Relaxed structures from a DFT study of one added water molecule (whole or as two hydroxyls) in amorphous InGaZnO4

They can include metastable forms and reference structures, such as a clean host or a free molecule. Learned potentials proposed many of the starting structures, and made any amorphous part.

A periodic cell (24 Ga, 24 In, 96 O and 24 Zn atoms), relaxed in r2SCAN:
168
Lattice="12.9211 0 0 0 12.9211 0 0 0 12.9211" pbc="T T T"
O 3.684 12.336 0.018
O 8.41 8.692 0.095
Ga 8.899 6.895 0.199
O 8.392 3.69 0.258
O 2.837 6.704 0.326
O 9.111 11.531 0.291
In 3.753 4.736 0.472
O 5.749 7.732 0.548
Ga 10.036 0.111 0.573
Zn 11.586 5.141 0.637
Ga 3.978 8.195 0.856
O 1.361 11.138 0.862
O 11.455 9.792 1.018
O 6.482 1.503 1.094
O 5.852 4.953 1.134
O 3.527 2.483 1.308
In 12.329 7.968 1.253
In 6.758 9.7 1.359
O 9.634 1.6 1.542
O 0.567 2.559 1.473
Ga 12.575 11.157 1.467
Ga 7.978 2.458 1.584
O 0.051 6.052 1.585
O 11.587 12.736 1.555
O 4.422 9.888 1.746
O 8.256 6.324 1.834
In 11.502 2.536 2.042
Ga 6.397 6.594 2.034
In 3.113 11.524 1.956
Zn 4.946 1.498 2.338
Ga 2.051 3.151 2.322
O 2.855 4.82 2.382
Zn 1.805 6.587 2.352
O 10.937 4.475 2.506
O 1.026 8.535 2.507
O 3.811 7.353 2.597
O 6.487 8.349 2.961
O 3.786 0.121 3.125
Zn 9.474 5.587 3.125
O 7.206 10.902 3.095
O 8.13 2.87 3.34
O 12.624 11.013 3.33
O 4.986 2.819 3.72
Zn 12.257 5.557 3.68
O 10.841 6.986 3.682
In 4.112 9.041 3.758
In 11.333 12.556 3.849
Zn 3.902 5.871 3.934
O 6.059 5.888 3.859
Ga 0.904 9.742 3.869
O 2.591 10.588 3.89
O 11.52 1.738 3.984
O 9.204 0.01 4.068
O 1.912 2.708 4.09
O 1.128 6.072 4.222
In 6.653 3.871 4.303
Zn 9.478 1.919 4.399
Ga 7.176 9.47 4.359
Ga 7.571 12.223 4.391
Ga 3.577 2.973 4.883
O 8.508 5.232 4.891
O 8.33 8.111 4.903
In 2.956 12.666 5.014
O 0.925 0.194 5.147
Ga 7.284 6.637 5.101
Ga 10.172 7.867 5.108
O 5.476 9.508 5.236
O 6.165 0.052 5.328
In 0.214 2.419 5.332
O 3.359 7.63 5.251
O 11.976 4.319 5.396
O 3.855 4.696 5.464
Ga 1.554 7.262 5.483
O 0.668 8.885 5.511
O 10.713 9.521 5.62
O 7.775 10.773 5.676
O 11.238 12.277 5.888
O 3.649 1.542 6.042
O 9.512 2.602 6.182
O 6.391 3.441 6.279
In 10.035 4.611 6.378
In 5.628 11.209 6.584
In 9.642 11.17 6.596
Ga 12.857 12.634 6.648
O 10.4 6.819 6.675
O 6.428 6.872 6.727
Zn 4.652 8.045 6.661
O 3.523 11.576 6.687
In 5.803 1.554 6.915
O 1.555 3.564 6.949
Zn 0.038 4.934 6.978
In 12.214 9.303 7.056
O 12.822 1.455 7.212
O 1.222 6.482 7.175
In 2.994 5.116 7.275
Zn 6.634 4.976 7.377
O 8.575 12.74 7.44
Ga 9.041 1.578 7.59
O 0.384 11.13 7.611
Zn 2.472 2 7.703
O 5.467 9.555 7.94
O 8.603 5.157 7.978
O 3.844 6.879 8.023
O 11.501 4.284 8.148
Zn 2.263 11.098 8.101
Ga 9.357 6.871 8.234
O 10.74 10.384 8.235
O 5.789 12.622 8.156
Zn 6.669 8.096 8.377
O 7.479 2.046 8.526
O 4.431 2.101 8.459
Zn 12.009 2.404 8.645
Zn 1.755 7.74 8.715
O 8.479 8.416 8.694
O 2.179 0.469 8.923
O 2.746 9.379 8.868
O 10.27 1.595 8.953
O 12.805 8.552 8.996
O 6.006 4.959 9.16
Zn 7.45 12.898 9.155
O 3.13 4.392 9.272
In 4.243 0.225 9.474
Zn 7.9 3.781 9.523
Ga 4.433 9.567 9.506
Zn 9.423 9.858 9.569
O 10.367 6.598 9.719
In 12.329 10.593 9.735
Ga 11 4.867 9.835
In 4.417 6.268 9.946
In 4.909 3.366 10.052
O 8.973 11.776 10.092
O 11.963 12.653 10.103
Ga 10.229 0.263 10.19
Ga 0.788 0.483 10.229
O 0.33 2.499 10.158
O 5.515 8.127 10.18
O 1.227 11.385 10.328
In 1.416 4.459 10.437
O 2.254 6.676 10.366
O 4.169 11.2 10.386
O 9.628 3.882 10.526
O 12.518 5.423 10.75
In 11.791 7.575 10.837
O 10.818 9.526 10.945
O 6.604 12.882 11.04
O 4.423 1.581 11.165
O 6.778 3.228 11.188
O 4.822 4.988 11.593
O 9.873 1.083 11.843
Zn 6.699 8.096 11.781
Zn 7.904 11.604 11.754
O 7.663 6.266 11.868
Ga 1.991 7.616 11.905
In 2.35 10.943 11.915
O 1.11 0.75 12.034
Zn 5.244 11.712 11.984
Zn 6.321 1.553 12.08
Ga 9.738 2.968 12.1
O 2.146 3.633 12.2
O 0.312 8.217 12.175
O 3.174 9.05 12.204
O 6.488 10.324 12.317
Zn 0.276 2.563 12.358
Ga 6.774 4.718 12.399
In 2.925 1.486 12.568
Zn 9.975 9.829 12.73
O 11.417 3.328 12.828
O 10.732 6.821 12.866
